Relaxed structures: ZnTe/MgS0.125Se0.4375Te0.4375 on ZnTe(001)

Each layer is strained to the substrate's lattice, and an alloy is one quasirandom cell.

Bulk MgS0.125Se0.4375Te0.4375, strained in its (001) plane (16 Mg, 2 S, 7 Se and 7 Te atoms), relaxed in r2SCAN+rVV10:
32
Lattice="8.6083 0 0 0 8.6083 0 0 0 12.2918" pbc="T T T"
Mg 0.178 4.125 0.819
Mg 4.119 4.142 0.832
Mg 4.298 0.118 0.909
Mg 0.003 0.178 0.879
Se 2.151 0.061 2.325
Se 6.45 0.055 2.316
S 2.154 4.215 2.319
Te 6.448 4.223 2.314
Mg 2.237 6.376 3.588
Mg 2.161 2.193 3.78
Mg 6.358 6.556 3.788
Mg 6.43 2.014 3.961
Se 0.043 2.127 5.267
Se 4.24 2.118 5.304
Te 0.057 6.503 5.285
Se 4.238 6.487 5.263
Mg 4.299 4.302 6.684
Mg 4.183 0.005 6.8
Mg -0.001 4.189 6.775
Mg 0.127 0.148 6.895
Se 2.174 0.099 8.431
Te 6.44 0.107 8.433
Te 2.17 4.239 8.447
Te 6.432 4.241 8.44
Mg 2.15 6.598 9.865
Mg 6.474 6.479 10.012
Mg 2.106 2.041 10.151
Mg 6.538 2.18 10.297
S 0.062 2.129 11.625
Se 4.267 2.107 11.587
Te 0.058 6.481 11.647
Te 4.256 6.465 11.63

A superlattice of the two layers (24 Mg, 3 S, 12 Se, 33 Te and 24 Zn atoms), relaxed in r2SCAN:
96
Lattice="8.6083 0 0 0 8.6083 0 0 0 36.7322" pbc="T T T"
Zn 4.291 4.316 0.642
Zn 4.268 8.588 0.646
Zn 0.035 0.083 0.719
Zn 0.005 4.225 0.715
Te 2.172 0.006 2.243
Te 6.437 0.01 2.18
Te 2.168 4.296 2.222
Te 6.434 4.291 2.195
Zn 6.433 2.147 3.74
Zn 6.456 6.459 3.709
Zn 2.171 2.157 3.764
Zn 2.151 6.451 3.753
Te 4.308 2.149 5.302
Te 8.601 2.148 5.261
Te 4.314 6.452 5.268
Te 8.597 6.452 5.265
Zn 4.309 4.311 6.817
Zn 8.602 4.298 6.802
Zn 4.306 8.594 6.815
Zn 8.604 8.605 6.802
Te 2.148 4.303 8.343
Te 6.459 4.302 8.347
Te 2.148 8.604 8.343
Te 6.458 8.604 8.347
Zn 2.152 2.149 9.886
Zn 6.456 2.15 9.885
Zn 2.151 6.454 9.886
Zn 6.457 6.453 9.883
Te 4.307 2.146 11.419
Te 8.604 2.145 11.418
Te 4.308 6.449 11.414
Te 8.604 6.449 11.413
Zn 8.605 4.3 12.949
Zn 8.591 8.596 12.948
Zn 4.304 4.299 12.954
Zn 4.319 8.598 12.952
Te 2.147 4.307 14.48
Te 6.459 4.303 14.493
Te 2.148 8.601 14.455
Te 6.459 8.603 14.51
Zn 2.14 2.136 15.99
Zn 6.467 2.161 16.041
Zn 6.458 6.442 16.048
Zn 2.15 6.47 16.008
Te 4.28 2.146 17.523
Te 0.024 2.145 17.57
Te 0.021 6.46 17.569
Te 4.283 6.461 17.557
Mg 4.125 4.281 19.248
Mg 4.3 0.023 19.273
Mg 0.18 4.304 19.295
Mg 0.003 8.605 19.321
Se 2.176 0.014 20.739
Se 6.432 0.021 20.74
S 2.176 4.289 20.764
Te 6.434 4.289 20.768
Mg 2.264 6.401 22.101
Mg 2.165 2.203 22.16
Mg 6.332 6.587 22.29
Mg 6.445 2.027 22.35
Se 0.056 2.114 23.675
Se 4.246 2.118 23.705
Te 0.053 6.495 23.75
Se 4.239 6.494 23.776
Mg 4.292 4.273 25.14
Mg 0.002 4.163 25.216
Mg 4.172 0.042 25.261
Mg 0.127 0.147 25.339
Se 2.166 0.093 26.884
Te 6.441 0.094 26.884
Te 2.165 4.216 26.899
Te 6.436 4.212 26.888
Mg 2.145 6.581 28.31
Mg 6.46 6.454 28.457
Mg 2.091 2.024 28.612
Mg 6.527 2.155 28.759
Se 4.254 2.119 30.045
S 0.059 2.116 30.083
Te 0.054 6.482 30.094
Te 4.249 6.484 30.088
Mg 0.016 0.176 31.64
Mg 0.203 4.118 31.553
Mg 4.111 4.159 31.584
Mg 4.294 0.143 31.671
Te 6.461 4.227 33.031
Se 2.154 0.077 33.104
Se 6.456 0.083 33.08
S 2.156 4.219 33.079
Mg 2.247 6.384 34.351
Mg 6.342 6.557 34.506
Mg 2.161 2.214 34.571
Mg 6.452 2.06 34.725
Te 0.035 6.46 36.012
Se 4.254 6.455 36.002
Se 4.265 2.145 36.076
Se 0.041 2.15 36.072
